Relaxed structures: amorphous SiO2/HfO2 with an oxide layer of 75% Nb and 25% U

Each slab has the added oxide between SiO2 below and HfO2 above. Learned potentials melted, quenched and relaxed it. DFT then relaxed only its middle, for up to 12 steps.

A slab (Hf24Nb6O117Si24U2), relaxed in r2SCAN:
173
Lattice="10.5 0 0 0 10.5 0 0 0 30" pbc="T T F"
O 6.755 5.609 5.362
O 3.919 6.022 5.352
O 9.316 6.219 5.369
O 10.026 8.776 5.368
O 8.464 3.611 5.536
O 1.366 6.71 5.534
O 8.96 0.891 5.75
Si 8.218 5.173 5.935
Si 10.4 7.28 5.936
O 2.693 2.35 6.048
Si 5.292 5.45 6.035
O 5.055 3.831 6.103
O 0.951 0.298 6.216
Si 9.948 10.167 6.218
Si 2.692 6.386 6.386
Si 8.991 2.382 6.455
O 4.995 1.237 6.743
Si 4.161 2.634 6.72
O 0.071 2.704 6.727
Si 1.38 1.749 6.814
O 3.12 7.67 7.28
O 5.401 6.365 7.402
O 5.299 9.043 7.354
O 2.547 5.173 7.479
O 8.339 5.241 7.554
O 10.437 7.407 7.567
O 9.418 9.768 7.716
O 8.08 2.36 7.809
Si 5.199 0.071 7.869
Si 4.609 7.704 7.937
O 3.86 3.095 8.242
O 1.715 1.569 8.377
O 6.625 0.3 8.577
Si 9.597 8.398 8.566
O 3.906 0.121 8.847
Si 3.162 4.442 8.807
O 8.208 7.57 8.836
Si 8.342 5.941 8.995
Si 7.226 1.687 9.107
O 4.93 7.559 9.532
O 1.821 3.987 9.588
O 6.913 5.575 9.728
O 5.742 2.115 9.798
Si 1.785 2.382 9.78
O 4.221 5.147 9.751
O 9.663 5.706 9.892
O 10.409 8.322 9.972
Si 4.421 1.136 10.126
Si 5.446 6.135 10.178
O 8.218 1.52 10.367
O 3.167 2.047 10.541
O 0.623 2.066 10.836
Si 10.249 6.923 10.835
O 4.583 0.195 11.441
O 1.187 6.428 11.415
Si 8.198 0.792 11.837
O 5.411 6.165 11.797
O 7.73 9.761 11.849
O 9.201 7.136 12.033
Si 0.672 1.369 12.286
O 9.758 0.598 12.359
O 2.016 0.458 12.485
O 5.722 3.629 12.71
Si 3.677 0.324 12.789
O 3.383 4.838 12.82
Si 5.021 5.074 12.927
O 7.429 1.657 12.972
Nb 1.794 5.769 13.071
O 0.298 8.862 13.289
U 8.791 8.646 13.44
O 0.674 2.414 13.527
O 4.249 1.588 13.647
O 7.173 7.612 13.74
O 3.642 9.52 13.711
O 0.302 5.063 13.993
O 2.217 7.18 14.025
U 6.055 2.389 14.371
O 8.092 5.031 14.42
O 5.409 5.435 14.439
Hf 1.829 9.225 14.488
O 8.133 9.789 14.837
Si 1.193 2.247 15.044
Si 9.544 5.351 14.986
O 1.637 0.686 15.298
O 2.247 3.419 15.333
Hf 6.892 6.44 15.31
O 9.421 6.968 15.309
O 6.204 0.713 15.449
O 5.232 7.721 15.539
O 7.318 3.033 15.858
O 0.017 9.377 15.925
O 4.817 3.213 16.117
O 0.051 2.225 16.242
O 2.334 8.548 16.295
O 9.761 4.686 16.464
O 3.344 5.94 16.584
O 7.639 8.104 16.749
Nb 3.209 4.199 16.828
Nb 4.048 8.119 16.799
Nb 7.122 10.118 16.753
Nb 0.448 0.375 17.101
O 4.674 9.889 17.115
O 8.703 0.344 17.214
Hf 9.927 7.835 17.209
O 6.836 5.618 17.356
Hf 6.398 3.539 17.536
Nb 9.92 3.497 17.945
O 0.809 6.664 17.886
O 2.056 0.679 17.971
O 1.708 3.953 17.981
O 6.33 1.429 18.213
O 4.53 4.063 18.416
O 4.795 7.356 18.432
O 0.143 9.4 18.368
O 6.606 9.382 18.544
O 8.151 3.08 18.566
Hf 6.912 7.361 18.648
O 0.004 1.808 18.727
Hf 4.785 0.192 19.017
O 8.878 7.647 19.072
O 10.067 4.599 19.375
Hf 1.261 5.662 19.526
O 3.719 1.833 19.679
O 3.597 9.297 19.745
Hf 1.699 1.575 19.846
O 3.275 5.798 20.041
Hf 7.454 1.543 20.054
Hf 9.97 9.039 20.248
O 8.71 0.063 20.284
Hf 4.108 3.804 20.328
Hf 4.182 7.587 20.398
O 6.039 0.281 20.626
O 6.084 3.307 20.576
O 1.909 3.502 20.594
O 6.136 7.114 20.559
O 0.833 7.24 20.624
O 0.99 10.421 20.684
O 4.822 1.717 22.295
O 10.072 1.722 22.293
O 4.825 5.218 22.295
O 10.075 5.223 22.294
O 4.827 8.723 22.298
O 10.079 8.716 22.296
O 2.097 1.717 22.488
O 7.346 1.718 22.492
O 2.1 5.218 22.491
O 7.35 5.219 22.489
O 2.105 8.717 22.489
O 7.353 8.716 22.491
Hf 0.983 3.468 22.776
Hf 6.232 3.469 22.779
Hf 0.985 6.969 22.779
Hf 6.236 6.968 22.78
Hf 0.985 10.466 22.776
Hf 6.233 10.466 22.78
Hf 3.568 1.716 23.878
Hf 8.817 1.718 23.877
Hf 3.568 5.215 23.879
Hf 8.82 5.218 23.879
Hf 3.571 8.716 23.881
Hf 8.822 8.717 23.879
O 4.859 3.467 24.247
O 10.11 3.47 24.245
O 4.862 6.965 24.248
O 10.112 10.47 24.244
O 2.419 3.465 24.305
O 7.669 3.47 24.306
O 2.421 6.968 24.309
O 7.672 6.967 24.308
O 10.113 6.968 24.251
O 2.42 10.466 24.305
O 4.862 10.469 24.253
O 7.671 10.466 24.306

A slab (Hf24Nb6O117Si24U2), relaxed in r2SCAN:
173
Lattice="10.5 0 0 0 10.5 0 0 0 30" pbc="T T F"
O 10.09 9.16 5.312
O 9.346 1.275 5.396
O 10.116 6.56 5.381
O 9.196 4.045 5.528
O 2.081 8.043 5.621
Si 0.441 7.893 5.893
O 7.469 5.895 6.062
Si 9.2 10.285 6.088
Si 9.087 5.543 6.173
O 4.703 9.292 6.212
O 7.614 9.796 6.184
Si 9.341 2.633 6.317
O 5.853 1.203 6.378
O 4.55 5.86 6.369
Si 3.198 8.731 6.694
Si 6.062 10.117 6.723
O 5.995 3.833 6.839
Si 6.083 5.442 6.835
O 0.166 2.857 7.219
Si 6.465 2.39 7.321
O 8.076 2.392 7.297
O 2.293 9.936 7.288
O 0.282 7.858 7.535
O 10.027 10.475 7.493
O 1.754 5.787 7.636
Si 3.392 6.002 7.57
O 9.614 5.577 7.75
O 3.493 7.612 7.846
Si 1.002 10.329 8.188
O 6.267 6.156 8.278
Si 0.398 6.431 8.345
O 6.15 9.936 8.34
O 3.85 4.76 8.54
O 1.461 1.271 8.769
O 6.029 2.026 8.839
Si 0.568 2.601 8.761
O 1.452 3.693 9.427
Si 6.264 0.575 9.523
O 0.949 9.412 9.53
Si 2.32 4.985 9.623
O 9.783 2.226 9.67
O 1.023 6.161 9.809
Si 6.135 6.342 9.89
O 5.183 7.614 10.216
O 7.713 0.632 10.277
O 5.03 0.362 10.506
O 5.517 5.029 10.634
Si 8.793 1.734 10.828
O 7.49 6.688 10.755
O 2.771 8.011 10.888
Si 1.699 9.222 10.944
O 2.932 4.926 11.088
O 8.061 3.096 11.303
O 2.544 0.038 11.432
Si 4.245 7.85 11.529
Si 4.129 0.134 11.815
Si 4.374 5.064 11.793
O 0.563 8.765 11.988
O 9.553 1.216 12.183
Si 7.683 6.497 12.362
O 4.581 9.177 12.385
O 4.365 6.539 12.47
O 9.264 6.735 12.66
Si 7.835 3.526 12.834
O 7.262 5.014 12.817
O 4.407 1.309 12.851
O 4.513 3.918 12.875
O 8.649 9.547 13.157
O 6.703 2.547 13.44
O 6.848 7.336 13.497
Nb 10.035 8.258 13.482
Si 9.38 0.432 13.606
Si 5.083 2.588 13.565
O 9.219 3.585 13.713
O 0.278 10.247 14.192
O 0.979 7.56 14.542
O 8.726 1.176 14.867
O 4.701 2.54 15.112
O 8.818 7.951 15.166
Nb 7.309 6.932 15.343
O 1.034 2.068 15.377
O 3.737 0.041 15.47
Nb 9.78 4.085 15.464
O 5.777 5.454 15.508
O 8.48 5.35 15.715
O 0.821 5.124 15.779
U 1.451 0.409 16.009
O 3.324 6.917 16.134
O 6.554 10.491 16.209
Nb 1.397 6.925 16.253
O 1.847 9.16 16.463
U 4.919 1.075 16.585
Hf 8.263 0.983 16.817
O 6.385 7.657 16.782
O 9.493 2.962 16.88
Nb 4.653 5.788 16.89
O 6.6 2.331 17.073
O 2.994 1.589 17.218
O 3.498 4.381 17.218
O 10.413 7.477 17.173
O 10.023 10.416 17.153
O 2.023 7.005 18.43
O 5.613 5.017 18.482
O 7.95 9.973 18.499
O 1.012 1.898 18.619
O 4.629 7.303 18.625
Hf 9.828 8.769 18.591
O 4.636 9.894 18.638
Hf 2.761 3.091 18.687
O 1.13 4.436 18.717
O 8.227 7.492 18.723
O 8.35 1.965 18.766
O 4.764 2.328 18.833
O 8.334 4.558 18.868
Hf 6.461 8.454 18.869
Hf 6.636 3.262 18.997
O 1.381 9.495 18.969
Hf 9.979 3.241 19.122
Nb 3.052 8.45 19.219
O 10.238 7.09 20.047
Hf 1.345 5.87 20.136
Hf 1.164 0.634 20.238
Hf 4.889 5.845 20.248
Hf 8.409 6.048 20.192
Hf 8.2 0.61 20.287
Hf 4.727 0.763 20.258
O 2.888 1.747 20.354
O 3.162 4.554 20.406
O 6.515 7.078 20.404
O 6.521 1.798 20.492
O 9.863 9.774 20.528
O 9.989 1.825 20.629
O 3.059 7.186 20.648
O 6.48 9.745 20.624
O 6.439 4.487 20.741
O 10.072 4.609 20.723
O 3.123 9.759 20.724
O 1.27 0.414 22.343
O 4.781 0.409 22.348
O 8.281 0.413 22.345
O 1.265 5.662 22.34
O 4.781 5.659 22.342
O 8.269 5.664 22.343
O 1.27 3.138 22.534
O 4.773 3.132 22.532
O 8.271 3.137 22.536
O 1.276 8.388 22.53
O 4.778 8.385 22.535
O 8.277 8.387 22.54
Hf 3.022 4.252 22.821
Hf 6.522 4.255 22.826
Hf 10.019 4.256 22.824
Hf 3.027 9.504 22.827
Hf 6.529 9.504 22.829
Hf 10.026 9.508 22.827
Hf 1.271 1.671 23.925
Hf 4.774 1.671 23.927
Hf 8.273 1.671 23.927
Hf 1.273 6.922 23.92
Hf 4.775 6.918 23.924
Hf 8.275 6.918 23.928
O 3.023 0.379 24.294
O 6.53 0.38 24.298
O 10.026 0.38 24.301
O 3.023 5.629 24.286
O 6.524 5.629 24.3
O 10.02 5.63 24.296
O 3.022 2.82 24.352
O 6.519 2.822 24.355
O 10.021 2.822 24.354
O 3.023 8.069 24.352
O 6.524 8.07 24.357
O 10.029 8.071 24.354

A slab (Hf24Nb6O117Si24U2), relaxed in r2SCAN:
173
Lattice="10.5 0 0 0 10.5 0 0 0 30" pbc="T T F"
O 8.869 8.301 5.293
O 10.175 5.834 5.414
O 6.502 7.397 5.54
O 6.655 10.052 5.543
O 0.759 0.532 5.55
O 0.396 3.266 5.596
O 6.299 2.237 5.679
O 8.28 4 5.694
O 0.887 8.255 5.855
Si 7.415 8.677 5.937
Si 10.03 7.358 5.981
Si 9.808 4.388 6.089
O 5.803 4.938 6.092
Si 6.811 3.659 6.286
Si 0.844 1.93 6.401
Si 6.358 0.833 6.524
Si 0.954 9.727 6.536
Si 6.037 6.415 6.735
O 2.39 1.992 6.964
O 4.859 0.7 7.24
O 2.43 9.941 7.204
O 7.738 0.859 7.423
O 4.779 7.23 7.377
O 9.678 7.114 7.544
O 10.222 1.77 7.601
O 7.6 8.695 7.58
O 10.159 9.803 7.558
Si 3.263 0.778 7.675
O 9.866 4.404 7.703
O 6.827 3.411 7.882
O 7.197 6.24 7.894
Si 9.21 0.554 8.07
Si 8.287 7.394 8.312
O 2.878 5.903 8.445
O 4.265 3.652 8.701
Si 3.914 7.117 8.72
Si 10.451 4.034 9.148
Si 5.823 3.398 9.15
O 1.566 3.894 9.159
O 3.033 8.364 9.242
O 3.107 1.027 9.253
Si 3.025 4.523 9.277
O 8.963 0.299 9.641
O 5.984 1.976 9.892
O 4.974 6.821 9.914
O 8.534 7.556 9.888
O 10.064 2.698 9.992
O 6.151 4.545 10.24
O 9.834 5.148 10.162
O 0.624 7.983 10.3
Si 2.143 8.442 10.603
Si 2.839 0.833 10.832
O 3.543 4.836 10.8
Si 5.034 5.538 10.894
Si 9.681 7.861 11.018
O 2.046 9.969 11.089
Si 8.708 0.191 11.242
Si 5.821 1.372 11.385
O 1.783 1.962 11.407
O 4.319 0.723 11.502
Si 0.206 2.384 11.451
O 7.125 0.407 11.59
O 9.182 9.22 11.736
Si 9.638 5.091 11.776
O 2.864 7.576 11.763
O 9.681 1.265 12.016
O 9.843 6.664 12.137
O 0.134 3.841 12.301
O 8.175 4.739 12.409
O 5.482 5.907 12.38
O 5.809 2.52 12.514
Nb 6.899 5.442 13.631
Nb 2.948 7.46 13.683
O 2.586 5.561 13.757
O 3.5 2.932 13.882
O 1.487 8.529 13.922
Si 5.12 2.749 13.982
O 7.163 7.217 14.071
O 4.462 8.31 14.274
O 5.758 4.184 14.431
U 1.856 3.905 14.73
O 5.534 1.603 14.997
O 8.014 5.068 15.321
O 1.233 2.233 15.377
O 9.988 7.239 15.437
O 0.602 10.383 15.475
O 0.351 4.72 15.596
Hf 6.128 8.034 15.593
O 2.407 7.133 15.824
Nb 0.82 8.553 15.828
O 5.131 6.379 15.986
O 3.373 0.953 16.472
O 3.111 4.338 16.525
U 9.008 5.895 16.735
O 6.129 9.722 16.67
Nb 1.648 0.78 16.874
Hf 5.399 1.113 16.917
Nb 3.567 6.19 17.014
O 7.371 7.484 17.108
O 9.969 8.969 17.244
O 2.107 9.251 17.16
O 6.871 2.337 17.487
O 1.499 2.354 17.985
O 10.169 6.208 18.099
O 4.178 7.638 18.292
O 4.516 2.431 18.446
O 2.236 5.834 18.403
O 7.8 5.027 18.451
O 4.691 5.015 18.551
O 4.78 10.287 18.665
O 8.095 10.347 18.666
O 1.011 0.16 18.821
Hf 2.832 3.742 18.783
Hf 6.259 3.661 18.806
Hf 6.533 9.024 18.772
Nb 9.867 9.249 19.062
Hf 2.698 8.917 19.206
O 0.791 8.056 19.546
O 8.57 7.982 19.584
O 1.024 3.94 19.72
O 9.417 2.406 19.987
O 6.219 7.447 20.006
Hf 0.831 1.897 20.1
Hf 4.544 1.111 20.221
Hf 1.172 5.976 20.172
Hf 7.972 6.156 20.207
Hf 4.538 6.338 20.194
Hf 8.018 1.1 20.282
O 2.873 2.27 20.328
O 6.35 2.285 20.288
O 2.916 7.459 20.544
O 6.366 10.175 20.645
O 3.028 4.933 20.694
O 6.315 4.965 20.663
O 9.772 5.472 20.735
O 3.065 10.178 20.67
O 9.778 10.373 20.699
O 1.09 0.959 22.331
O 4.594 0.954 22.33
O 8.098 0.958 22.334
O 1.094 6.209 22.343
O 4.596 6.205 22.339
O 8.101 6.207 22.338
O 1.097 3.682 22.538
O 4.593 3.678 22.528
O 8.099 3.681 22.533
O 1.098 8.929 22.53
O 4.599 8.927 22.524
O 8.102 8.93 22.528
Hf 2.847 4.796 22.826
Hf 6.346 4.795 22.819
Hf 9.848 4.798 22.827
Hf 2.848 10.044 22.81
Hf 6.35 10.045 22.813
Hf 9.849 10.049 22.816
Hf 1.095 2.207 23.92
Hf 4.594 2.207 23.916
Hf 8.096 2.209 23.92
Hf 1.099 7.463 23.925
Hf 4.6 7.461 23.92
Hf 8.101 7.461 23.921
O 2.844 0.913 24.281
O 6.346 0.914 24.286
O 9.846 0.916 24.291
O 6.343 3.355 24.343
O 2.848 6.168 24.297
O 6.351 6.165 24.291
O 9.848 6.168 24.3
O 2.851 8.61 24.344
O 6.35 8.607 24.342
O 9.85 8.612 24.348
O 2.848 3.355 24.353
O 9.845 3.358 24.352

A slab (Hf24Nb6O117Si24U2), relaxed in r2SCAN:
173
Lattice="10.5 0 0 0 10.5 0 0 0 30" pbc="T T F"
O 4.819 0.511 5.33
O 2.461 5.691 5.494
O 5.513 8.206 5.482
O 7.657 6.452 5.635
O 1.726 8.403 5.597
O 7.354 10.024 5.598
O 10.147 10.12 5.57
O 2.208 0.648 5.658
O 3.628 3.132 5.684
O 5.112 5.533 5.67
O 10.402 6.494 5.864
Si 5.764 9.775 5.925
Si 3.611 1.467 6.006
Si 3.704 4.766 6.096
Si 6.106 6.777 6.074
Si 1.471 6.856 6.131
Si 1.202 9.896 6.077
Si 8.765 9.824 6.415
Si 8.962 6.721 6.606
O 8.879 8.307 7.011
O 5.441 9.821 7.532
O 8.666 0.412 7.604
O 3.866 1.414 7.607
O 3.632 4.993 7.717
O 1.766 6.825 7.74
O 6.324 6.992 7.679
O 1.096 9.805 7.681
O 8.414 3.063 7.752
O 8.94 5.704 7.885
Si 5.03 0.634 8.424
Si 7.987 1.631 8.401
O 6.371 1.542 8.474
Si 3.048 6.274 8.562
Si 8.961 4.293 8.682
O 4.09 7.516 8.76
O 1.255 1.453 8.962
O 0.04 3.918 9.043
Si 5.681 7.515 9.065
Si 1.013 10.346 9.216
O 4.359 0.406 9.856
O 8.396 1.649 9.933
Si 1.03 2.799 9.857
O 7.903 4.393 9.92
O 5.912 8.906 9.919
O 2.708 5.757 10.034
O 10.144 10.369 10.11
O 6.263 6.518 10.183
O 1.874 9.371 10.196
O 2.57 3.065 10.358
O 5.254 3.772 10.705
Si 9.542 1.124 10.903
Si 4.94 9.79 10.864
Si 6.836 4.111 11.114
O 8.732 8.442 11.066
O 0.138 2.288 11.151
Si 3.804 3.361 11.403
Si 3.022 6.062 11.599
Si 6.045 6.634 11.808
Si 2.158 8.876 11.758
O 3.78 9.19 11.767
O 5.964 0.054 11.904
O 4.461 6.659 11.947
O 7.48 2.914 11.961
O 1.987 7.245 11.982
O 8.732 0.751 12.316
O 3.135 4.578 12.281
O 6.777 5.276 12.252
O 4.245 2.11 12.383
Nb 8.013 9.137 12.438
O 6.56 7.889 12.667
O 1.378 9.569 12.962
Si 5.265 1.047 13.059
Si 7.957 2.04 13.195
O 0.263 4.31 13.546
O 9.228 8.887 13.745
O 6.585 1.501 13.86
O 4.486 0.11 14.088
O 8.888 2.591 14.308
O 0.302 1 14.618
O 3.776 7.702 14.754
U 0.418 9.731 15.025
U 0.017 3.717 15.188
Nb 4.523 9.363 15.484
O 1.875 5.168 15.578
O 0.783 7.841 15.641
O 8.623 4.805 15.734
O 2.506 9.917 15.723
Nb 2.443 6.86 15.826
O 6.254 8.924 15.83
O 2.39 2.236 16.091
O 8.898 9.492 16.227
O 10.411 3.22 16.962
O 4.387 10.4 17.117
O 0.653 0.059 17.167
Nb 2.477 0.911 17.178
O 6.193 3.738 17.158
Nb 7.462 5.055 17.157
O 6.428 6.722 17.178
Nb 7.854 8.375 17.169
O 8.999 6.878 17.394
O 3.338 7.058 17.373
O 8.687 4.611 18.623
O 6.719 9.087 18.629
O 3.801 1.68 18.672
O 1.31 1.683 18.839
O 3.794 4.937 18.755
O 9.152 8.809 18.838
O 9.22 1.603 18.944
O 0.868 5.195 18.928
Hf 4.849 6.695 18.906
O 6.365 1.625 19.025
O 1.21 8.592 18.971
Hf 5.182 3.373 19.12
Hf 10.392 7.019 19.11
Hf 10.284 3.338 19.162
O 6.274 5.181 19.154
O 4.215 8.622 19.161
Hf 10.394 10.436 19.196
Hf 5.111 10.459 19.166
Hf 2.424 5.071 20.352
O 8.901 6.822 20.432
Hf 7.797 1.628 20.462
Hf 2.547 1.697 20.476
Hf 7.728 5.113 20.511
O 3.578 6.736 20.546
Hf 2.596 8.594 20.455
Hf 7.712 8.685 20.463
O 3.632 10.483 20.607
O 3.679 3.363 20.651
O 8.938 3.407 20.744
O 8.899 10.38 20.732
O 1.096 3.357 20.823
O 6.367 7.05 20.816
O 1.107 10.442 20.846
O 6.373 3.376 20.877
O 1.092 6.9 20.879
O 6.344 10.318 20.891
O 2.243 1.643 22.538
O 2.238 5.141 22.537
O 2.244 8.656 22.539
O 7.495 1.643 22.556
O 7.49 5.147 22.555
O 7.499 8.653 22.556
O 4.969 1.645 22.748
O 10.213 1.643 22.742
O 4.965 5.147 22.742
O 10.21 5.142 22.739
O 4.97 8.648 22.747
O 10.216 8.645 22.744
Hf 0.826 3.393 23.022
Hf 6.08 3.396 23.038
Hf 0.825 6.894 23.02
Hf 6.08 6.896 23.039
Hf 0.83 10.395 23.024
Hf 6.085 10.396 23.041
Hf 3.49 1.645 24.129
Hf 8.747 1.641 24.139
Hf 3.488 5.144 24.126
Hf 8.744 5.141 24.138
Hf 3.492 8.648 24.127
Hf 8.749 8.643 24.139
O 2.195 3.396 24.495
O 7.449 3.394 24.512
O 2.196 6.897 24.489
O 7.45 6.896 24.512
O 2.199 10.4 24.5
O 7.453 10.395 24.517
O 4.635 3.398 24.556
O 9.892 3.392 24.556
O 4.635 6.895 24.557
O 9.892 6.889 24.554
O 4.639 10.395 24.561
O 9.896 10.392 24.559

A slab (Hf24Nb6O117Si24U2), relaxed in r2SCAN:
173
Lattice="10.5 0 0 0 10.5 0 0 0 30" pbc="T T F"
O 3.032 5.545 5.275
O 1.016 7.548 5.309
O 3.666 2.724 5.351
O 10.329 9.98 5.5
O 8.821 7.913 5.576
O 4.324 0.111 5.736
O 6.169 8.656 5.7
O 1.853 0.997 5.883
O 6.963 6.157 5.94
O 3.54 8.05 5.937
O 9.912 2.078 5.996
Si 3.625 4.202 6.041
Si 2.386 6.914 5.957
Si 10.304 8.427 5.978
Si 3.38 1.358 6.203
Si 7.364 7.682 6.243
Si 0.332 0.782 6.318
Si 4.714 9.126 6.281
O 7.902 3.769 6.428
O 5.187 4.408 6.408
O 10.488 4.592 6.72
Si 6.7 4.818 6.785
Si 9.413 3.357 6.863
O 2.556 3.998 7.264
O 1.871 6.428 7.44
O 10.494 8.426 7.608
Si 1.29 4.928 7.676
O 3.558 1.579 7.81
O 7.48 7.823 7.843
O 0.295 0.471 7.922
O 4.841 9.188 7.882
O 9.469 2.91 8.424
O 6.757 5.049 8.397
Si 10.331 9.633 8.697
O 4.723 3.605 9.024
Si 4.249 2.04 9.164
O 0.813 4.628 9.189
O 8.802 9.631 9.215
O 5.454 0.931 9.278
Si 7.708 8.433 9.309
Si 5.1 9.838 9.355
Si 6.19 4.135 9.604
Si 10.029 3.77 9.728
O 0.899 9.241 9.813
O 6.356 9.033 9.942
O 7.11 2.84 10.029
O 8.164 7.261 10.308
O 3.269 1.823 10.442
O 9.024 4.857 10.447
O 3.893 9.777 10.463
O 6.399 5.199 10.831
O 10.451 2.741 10.906
Si 7.888 5.857 11.045
Si 3.235 0.478 11.371
Si 0.873 9.274 11.415
Si 7.217 2.197 11.529
O 7.712 0.643 11.697
O 1.725 0.104 11.815
O 9.827 9.477 11.818
O 5.728 2.364 12.084
O 1.486 7.938 12.054
O 8.186 3.117 12.455
O 7.931 6.234 12.656
Si 8.756 10.322 12.651
O 3.94 0.752 12.804
U 10.186 2.958 13.014
O 0.549 4.601 12.993
O 9.629 1.002 13.398
Si 4.926 1.892 13.402
O 8.063 9.195 13.626
O 4.232 3.197 14.028
U 1.5 7.205 14.048
O 10.082 7.258 14.016
Nb 8.008 7.346 14.169
O 3.234 7.518 14.174
O 5.929 1.317 14.534
O 1.197 9.4 14.517
O 1.215 2.354 14.693
O 2.593 4.97 14.757
O 9.497 3.765 14.89
O 6.357 7.381 14.896
Nb 1.361 0.499 15.358
O 6.236 4.707 15.499
O 3.253 0.589 15.623
Nb 4.205 4.294 15.623
Hf 1.036 4.168 15.826
O 9.888 0.639 16.032
O 0.823 6.207 15.997
O 8.403 6.276 15.977
Si 5.976 1.591 16.142
Hf 8.054 4.036 16.283
O 7.434 2.197 16.499
O 4.853 2.71 16.634
O 4.325 5.954 16.712
Hf 6.3 6.569 16.839
O 5.596 0.217 16.91
O 2.648 3.783 16.96
O 1.489 0.107 17.239
O 9.985 4.252 17.343
O 7.366 8.322 17.333
O 3.249 8.696 17.34
Nb 3.636 10.463 17.431
Hf 10.049 6.696 17.469
O 10.211 8.634 17.638
Nb 9.939 10.487 17.728
O 6.821 4.782 18.002
O 5.427 7.461 18.5
Hf 3.486 7.012 18.563
O 8.216 0 18.74
O 3.235 1.303 18.756
O 1.086 6.282 18.77
Nb 6.634 9.21 18.814
O 10.443 1.319 18.936
Hf 3.434 3.47 18.947
O 8.875 5.959 18.906
O 4.928 10.022 19.137
O 1.45 3.372 19.34
O 8.165 3.088 19.494
Si 6.792 4.027 19.487
Hf 10.113 4.061 19.501
O 3.689 5.291 19.511
O 5.514 2.988 19.559
O 2.748 7.921 20.121
O 7.159 8.295 20.308
Hf 8.705 1.218 20.54
Hf 4.704 1.113 20.557
Hf 1.437 1.567 20.593
Hf 8.387 6.782 20.647
O 9.943 8.019 20.598
O 6.949 5.091 20.74
Hf 1.092 7.076 20.663
O 6.716 0.497 20.92
O 3.266 2.656 20.852
O 10.166 2.683 21.017
O 10.207 5.403 21.035
O 3.038 0.126 21.093
O 10.264 0.111 21.09
O 1.429 1.217 22.674
O 4.936 1.219 22.669
O 8.439 1.213 22.678
O 1.425 6.464 22.674
O 4.934 6.464 22.671
O 8.431 6.463 22.674
O 1.429 3.94 22.863
O 4.932 3.943 22.864
O 8.43 3.936 22.863
O 1.433 9.192 22.866
O 4.937 9.194 22.854
O 8.439 9.189 22.866
Hf 3.18 5.06 23.156
Hf 6.683 5.06 23.158
Hf 10.178 5.059 23.156
Hf 3.186 10.311 23.152
Hf 6.69 10.312 23.152
Hf 10.186 10.312 23.163
Hf 4.933 7.729 24.248
Hf 1.431 2.475 24.255
Hf 4.933 2.477 24.253
Hf 8.432 2.475 24.259
Hf 1.43 7.726 24.255
Hf 8.432 7.724 24.256
O 3.188 1.187 24.62
O 6.684 1.188 24.622
O 10.187 1.187 24.635
O 3.181 6.439 24.62
O 6.683 6.438 24.626
O 10.18 6.435 24.626
O 3.181 3.628 24.683
O 6.681 3.629 24.687
O 10.18 3.627 24.684
O 3.186 8.879 24.677
O 6.681 8.879 24.678
O 10.183 8.877 24.691
